Relaxed point defects in TiSi2 (Fddd)

Each is one defect in a periodic cell, named by the atoms that it adds and removes. Nearby atoms may have rearranged, and its site needn't be the most stable one. Unless it was free, the lattice is the bulk crystal's, which may come from another functional.

In in place of one Si atom (InSi31Ti16), relaxed in r2SCAN:
48
Lattice="-4.7774 8.2286 0 -4.7774 -8.2286 0 4.7774 0 8.5234" pbc="T T T"
Si -6.546 2.355 1.043
Ti -4.175 -7.281 1.066
In -4.175 -4.439 1.067
Ti -6.615 -3.053 1.055
Ti -1.735 -3.052 1.081
Si -4.176 -1.656 1.068
Si -6.563 -0.311 1.063
Si -1.789 -0.31 1.071
Ti -4.175 1.039 1.067
Si -1.803 2.355 1.091
Si -4.176 3.8 1.067
Si -4.177 6.472 1.069
Si -2.993 -6.473 3.184
Si -5.363 -2.4 3.185
Si -0.58 -2.365 3.21
Ti -2.982 -1.021 3.202
Si -5.375 0.318 3.196
Si -0.596 0.308 3.206
Si -2.995 1.739 3.204
Ti -5.37 3.081 3.192
Si -2.982 4.423 3.198
Ti -2.98 7.202 3.194
Si -2.911 -3.753 3.279
Ti -0.633 3.054 3.286
Ti -1.787 -7.196 5.329
Si -1.786 -4.456 5.33
Ti -4.18 -3.073 5.337
Ti 0.608 -3.074 5.322
Si -1.786 -1.729 5.33
Si -4.186 -0.313 5.325
Si 0.613 -0.312 5.333
Ti -1.786 1.046 5.328
Si -4.188 2.383 5.313
Si 0.617 2.386 5.344
Si -1.786 3.824 5.329
Si -1.786 6.496 5.329
Si -0.663 -3.752 7.379
Si -2.992 -2.364 7.45
Si -2.976 0.308 7.449
Ti -2.94 3.053 7.371
Si -0.581 -6.471 7.473
Si 1.791 -2.398 7.474
Ti -0.589 -1.022 7.456
Si 1.802 0.321 7.462
Si -0.577 1.74 7.453
Ti 1.796 3.082 7.467
Si -0.592 4.425 7.461
Ti -0.592 7.202 7.464
